Relaxed crystal structures

ScMnCo4Sn2 (I41/amd), relaxed in PBEsol:
{"group": "I4_1/amd", "origin": 1, "cell": {"a": 6.001, "c": 12.061}, "sites": [["Co", "16f", 0.2335, 0.25, 0.125], ["Mn", "4a", 0, 0, 0], ["Sc", "4b", 0, 0, 0.5], ["Sn", "8e", 0, 0, 0.2548]]}

ScFeCo4Al2 (I41/amd), relaxed in PBEsol:
{"group": "I4_1/amd", "origin": 1, "cell": {"a": 5.772, "c": 11.478}, "sites": [["Co", "16f", 0.2319, 0.25, 0.125], ["Fe", "4a", 0, 0, 0], ["Sc", "4b", 0, 0, 0.5], ["Al", "8e", 0, 0, 0.2527]]}

Sc3FeCo8Al4 (I4/mmm), relaxed in PBEsol:
{"group": "I4/mmm", "cell": {"a": 5.817, "c": 11.69}, "sites": [["Co", "16m", 0.2392, 0.2392, 0.1201], ["Fe", "2a", 0, 0, 0], ["Sc", "2b", 0, 0, 0.5], ["Sc", "4d", 0, 0.5, 0.25], ["Al", "4c", 0, 0.5, 0], ["Al", "4e", 0, 0, 0.253]]}

ScFeCo4Ga2 (I41/amd), relaxed in PBEsol:
{"group": "I4_1/amd", "origin": 1, "cell": {"a": 5.749, "c": 11.547}, "sites": [["Co", "16f", 0.2285, 0.25, 0.125], ["Fe", "4a", 0, 0, 0], ["Sc", "4b", 0, 0, 0.5], ["Ga", "8e", 0, 0, 0.2563]]}

ScFeCo4ZnGa (I41md), relaxed in PBEsol:
{"group": "I4_1md", "cell": {"a": 5.736, "c": 11.511}, "sites": [["Co", "16c", 0.2261, 0.2466, 0.125], ["Fe", "4a", 0, 0, -0.0022], ["Sc", "4a", 0, 0, 0.5016], ["Ga", "4a", 0, 0, 0.2579], ["Zn", "4a", 0, 0, 0.7427]]}
